Relaxed structures: P-6m2 MoP(10-10) on Pnma SrV2O6(100)

9 cells of MoP(10-10) on 2 of SrV2O6(100), with [1-21-6] along [010]; the film is strained by +3.0% and −4.0% in the plane and +0.5% along its normal. The learned potential PET-MAD placed the film on the substrate, for up to three pairs of terminations. DFT then relaxed up to 6 Å on each side of the interface, with the rest of the substrate held and the rest of the film rigid, and the same atoms of each slab alone.

The interface (45 Mo, 96 O, 45 P, 16 Sr and 32 V atoms), relaxed in r2SCAN+rVV10:
234
Lattice="-7.2916 0 0 -3.6458 -12.5364 0 0 0 50.4" pbc="T T F"
O -8.207 -4.747 7.2
O -4.561 -4.747 7.2
V -8.204 -4.483 8.748
V -4.559 -4.483 8.748
O -4.56 -2.819 9.043
O -0.914 -2.819 9.043
O -6.383 -4.932 9.175
O -2.737 -4.932 9.175
O -8.204 -12.255 9.814
O -4.558 -12.255 9.814
Sr -6.382 -1.535 10.138
Sr -2.736 -1.535 10.138
O -8.204 -5.507 10.628
O -4.559 -5.507 10.628
O -8.199 -9.766 10.837
O -4.553 -9.766 10.837
V -6.379 -5.137 11.09
V -2.733 -5.137 11.09
V -8.203 -11.352 11.205
V -4.558 -11.352 11.205
O -10.026 -11.66 11.728
O -6.38 -11.66 11.728
O -6.376 -3.644 11.684
O -2.73 -3.644 11.684
O -4.558 -1.376 11.973
O -0.913 -1.376 11.973
Sr -8.204 -7.847 12.448
Sr -4.558 -7.847 12.448
O -6.38 -6.242 12.409
O -2.734 -6.242 12.409
O -8.204 -11.376 13.283
O -4.559 -11.376 13.283
O -6.381 -9.324 13.379
O -2.735 -9.324 13.379
V -10.028 -10.95 13.642
V -6.382 -10.95 13.642
V -4.558 -1.619 13.606
V -0.912 -1.619 13.606
O -8.202 -3.235 13.927
O -4.556 -3.235 13.927
O -6.38 -1.143 13.934
O -2.734 -1.143 13.934
O -8.203 -6.547 14.604
O -4.557 -6.547 14.604
Sr -6.38 -4.75 14.876
Sr -2.734 -4.75 14.876
O -10.026 -11.209 15.291
O -6.38 -11.209 15.291
O -4.557 -0.825 15.486
O -0.911 -0.825 15.486
O -8.203 -8.958 15.705
O -4.557 -8.958 15.705
V -6.38 -1.114 15.968
V -2.734 -1.114 15.968
V -8.203 -7.383 16.077
V -4.557 -7.383 16.077
O -6.38 -2.69 16.34
O -2.734 -2.69 16.34
O -6.38 -7.093 16.558
O -2.734 -7.093 16.558
O -8.203 -4.941 16.754
O -4.557 -4.941 16.754
Sr -8.203 -11.018 17.169
Sr -4.557 -11.018 17.169
O -6.38 -0.279 17.44
O -2.734 -0.279 17.44
O -8.203 -7.384 18.125
O -4.557 -7.384 18.125
O -10.026 -9.475 18.174
O -6.38 -9.475 18.174
V -8.203 -4.686 18.407
V -4.557 -4.686 18.407
V -6.38 -7.85 18.469
V -2.734 -7.85 18.469
O -4.557 -3.062 18.702
O -0.911 -3.062 18.702
O -6.38 -5.152 18.752
O -2.734 -5.152 18.752
O -8.203 -12.257 19.436
O -4.557 -12.257 19.436
Sr -6.38 -1.518 19.707
Sr -2.734 -1.518 19.707
O -6.38 -7.596 20.122
O -2.734 -7.596 20.122
O -8.203 -5.443 20.318
O -4.557 -5.443 20.318
O -8.203 -9.846 20.536
O -4.557 -9.846 20.536
V -6.38 -5.154 20.799
V -2.734 -5.154 20.799
V -8.203 -11.422 20.909
V -4.557 -11.422 20.909
O -6.38 -3.578 21.171
O -2.734 -3.578 21.171
O -10.026 -11.711 21.39
O -6.38 -11.711 21.39
O -4.557 -1.328 21.586
O -0.911 -1.328 21.586
Sr -8.203 -7.787 22
Sr -4.557 -7.787 22
O -6.38 -5.989 22.272
O -2.734 -5.989 22.272
O -8.202 -11.412 22.952
O -4.556 -11.408 22.953
O -6.383 -9.316 22.957
O -2.728 -9.307 22.972
V -4.553 -1.572 23.235
V -0.91 -1.57 23.235
V -10.024 -10.925 23.276
V -6.38 -10.929 23.273
O -8.208 -3.196 23.501
O -4.544 -3.197 23.503
O -6.378 -1.145 23.608
O -2.732 -1.133 23.608
O -4.562 -6.293 24.448
Sr -6.381 -4.678 24.377
Sr -2.72 -4.703 24.388
O -8.183 -6.3 24.493
O -10.019 -11.168 24.918
O -6.38 -11.165 24.92
O -4.596 -8.892 25.211
O -4.553 -0.871 25.18
O -0.91 -0.868 25.177
O -8.143 -8.892 25.274
V -6.378 -1.185 25.686
V -2.73 -1.192 25.684
V -4.553 -7.385 25.785
V -8.183 -7.392 25.859
O -6.38 -2.769 26.05
O -2.728 -2.776 26.043
O -2.728 -7 26.196
O -6.364 -6.913 26.259
Sr -8.179 -11.066 26.691
Sr -4.569 -11.056 26.684
O -6.38 -0.271 27.08
O -2.728 -0.281 27.085
O -10.014 -9.62 27.567
O -4.512 -7.436 27.707
O -6.347 -9.455 27.831
V -2.733 -8.002 27.872
V -6.382 -7.813 27.936
O -8.245 -7.466 27.872
O -6.198 -6.877 29.564
O -2.955 -8.001 29.677
P -4.789 -10.943 31.018
P -9.235 -12.33 31.053
P -7.636 -9.538 31.082
P -6.026 -6.783 31.114
P -8.847 -5.376 31.092
P -4.397 -3.96 31.062
P -7.212 -2.577 31.104
P -2.751 -1.185 31.095
P -3.164 -8.15 31.213
Mo -7.002 -11.631 32.136
Mo -9.833 -10.275 32.149
Mo -5.404 -8.886 32.138
Mo -3.781 -6.022 32.147
Mo -6.638 -4.664 32.134
Mo -2.164 -3.275 32.144
Mo -4.984 -1.881 32.128
Mo -0.527 -0.479 32.123
Mo -8.232 -7.453 32.192
P -5.593 -12.326 33.959
P -8.416 -10.935 33.973
P -3.964 -9.543 33.97
P -6.803 -8.155 33.983
P -2.367 -6.751 33.99
P -5.212 -5.364 33.965
P -8.041 -3.972 33.972
P -3.573 -2.577 33.964
P -6.402 -1.184 33.956
Mo -10.659 -11.633 34.916
Mo -6.199 -10.239 34.924
Mo -9.036 -8.843 34.921
Mo -4.586 -7.453 34.912
Mo -7.426 -6.065 34.919
Mo -2.971 -4.668 34.923
Mo -5.799 -3.273 34.916
Mo -1.341 -1.877 34.912
Mo -4.176 -0.487 34.914
P -9.241 -12.327 36.78
P -4.785 -10.934 36.78
P -7.621 -9.541 36.78
P -3.165 -8.148 36.78
P -6 -6.755 36.78
P -8.836 -5.362 36.78
P -4.38 -3.969 36.78
P -7.216 -2.576 36.78
P -2.76 -1.183 36.78
Mo -7.014 -11.63 37.73
Mo -9.85 -10.238 37.73
Mo -5.394 -8.845 37.73
Mo -8.23 -7.452 37.73
Mo -3.774 -6.059 37.73
Mo -6.609 -4.666 37.73
Mo -2.153 -3.273 37.73
Mo -4.989 -1.88 37.73
Mo -0.533 -0.487 37.73
P -5.598 -12.327 39.589
P -8.433 -10.934 39.589
P -3.977 -9.541 39.589
P -6.813 -8.148 39.589
P -2.357 -6.755 39.589
P -5.192 -5.362 39.589
P -8.028 -3.969 39.589
P -3.572 -2.577 39.589
P -6.408 -1.184 39.589
Mo -10.661 -11.632 40.536
Mo -6.205 -10.239 40.536
Mo -9.04 -8.846 40.536
Mo -4.584 -7.453 40.536
Mo -7.42 -6.06 40.536
Mo -2.964 -4.667 40.536
Mo -5.8 -3.274 40.536
Mo -1.343 -1.881 40.536
Mo -4.179 -0.488 40.536
P -9.243 -12.332 42.43
P -4.787 -10.939 42.43
P -7.623 -9.546 42.43
P -3.167 -8.153 42.43
P -6.003 -6.76 42.43
P -8.838 -5.367 42.43
P -4.382 -3.974 42.43
P -7.218 -2.581 42.43
P -2.762 -1.188 42.43
Mo -7.016 -11.635 43.172
Mo -9.852 -10.242 43.172
Mo -5.396 -8.85 43.172
Mo -8.231 -7.457 43.172
Mo -3.775 -6.064 43.172
Mo -6.611 -4.671 43.172
Mo -2.155 -3.278 43.172
Mo -4.991 -1.885 43.172
Mo -0.535 -0.492 43.172

The strained slab of P-6m2 MoP(10-10) alone (45 Mo and 45 P atoms), relaxed in r2SCAN+rVV10:
90
Lattice="-7.2916 0 0 -3.6458 -12.5364 0 0 0 25.6" pbc="T T F"
P -9.202 -12.304 6.747
P -4.746 -10.911 6.747
P -7.582 -9.518 6.747
P -3.126 -8.125 6.747
P -5.961 -6.732 6.747
P -8.797 -5.339 6.747
P -4.341 -3.946 6.747
P -7.177 -2.553 6.747
P -2.721 -1.16 6.747
Mo -6.974 -11.607 7.806
Mo -9.81 -10.214 7.806
Mo -5.354 -8.821 7.806
Mo -8.189 -7.428 7.806
Mo -3.733 -6.035 7.806
Mo -6.569 -4.643 7.806
Mo -2.113 -3.25 7.806
Mo -4.949 -1.857 7.806
Mo -0.493 -0.464 7.806
P -5.556 -12.304 9.624
P -8.392 -10.911 9.624
P -3.936 -9.518 9.624
P -6.772 -8.125 9.624
P -2.316 -6.732 9.624
P -5.151 -5.339 9.624
P -7.987 -3.946 9.624
P -3.531 -2.553 9.624
P -6.366 -1.16 9.624
Mo -10.62 -11.607 10.57
Mo -6.164 -10.214 10.57
Mo -8.999 -8.821 10.57
Mo -4.543 -7.428 10.57
Mo -7.379 -6.035 10.57
Mo -2.923 -4.643 10.57
Mo -5.759 -3.25 10.57
Mo -1.303 -1.857 10.57
Mo -4.138 -0.464 10.57
P -9.202 -12.304 12.433
P -4.746 -10.911 12.433
P -7.581 -9.518 12.433
P -3.125 -8.125 12.433
P -5.961 -6.732 12.433
P -8.797 -5.339 12.433
P -4.341 -3.946 12.433
P -7.176 -2.553 12.433
P -2.72 -1.16 12.433
Mo -6.975 -11.607 13.383
Mo -9.811 -10.214 13.383
Mo -5.355 -8.821 13.383
Mo -8.19 -7.428 13.383
Mo -3.734 -6.035 13.383
Mo -6.57 -4.643 13.383
Mo -2.114 -3.25 13.383
Mo -4.949 -1.857 13.383
Mo -0.494 -0.464 13.383
P -5.558 -12.304 15.242
P -8.394 -10.911 15.242
P -3.938 -9.518 15.242
P -6.773 -8.125 15.242
P -2.317 -6.732 15.242
P -5.153 -5.339 15.242
P -7.989 -3.946 15.242
P -3.533 -2.553 15.242
P -6.368 -1.16 15.242
Mo -10.621 -11.608 16.189
Mo -6.165 -10.215 16.189
Mo -9.001 -8.822 16.189
Mo -4.545 -7.429 16.189
Mo -7.38 -6.037 16.189
Mo -2.925 -4.644 16.189
Mo -5.76 -3.251 16.189
Mo -1.304 -1.858 16.189
Mo -4.14 -0.465 16.189
P -9.204 -12.309 18.083
P -4.748 -10.916 18.083
P -7.584 -9.523 18.083
P -3.128 -8.13 18.083
P -5.963 -6.737 18.083
P -8.799 -5.344 18.083
P -4.343 -3.951 18.083
P -7.178 -2.558 18.083
P -2.723 -1.165 18.083
Mo -6.977 -11.612 18.825
Mo -9.812 -10.219 18.825
Mo -5.356 -8.826 18.825
Mo -8.192 -7.433 18.825
Mo -3.736 -6.04 18.825
Mo -6.572 -4.647 18.825
Mo -2.115 -3.254 18.825
Mo -4.951 -1.861 18.825
Mo -0.495 -0.469 18.825
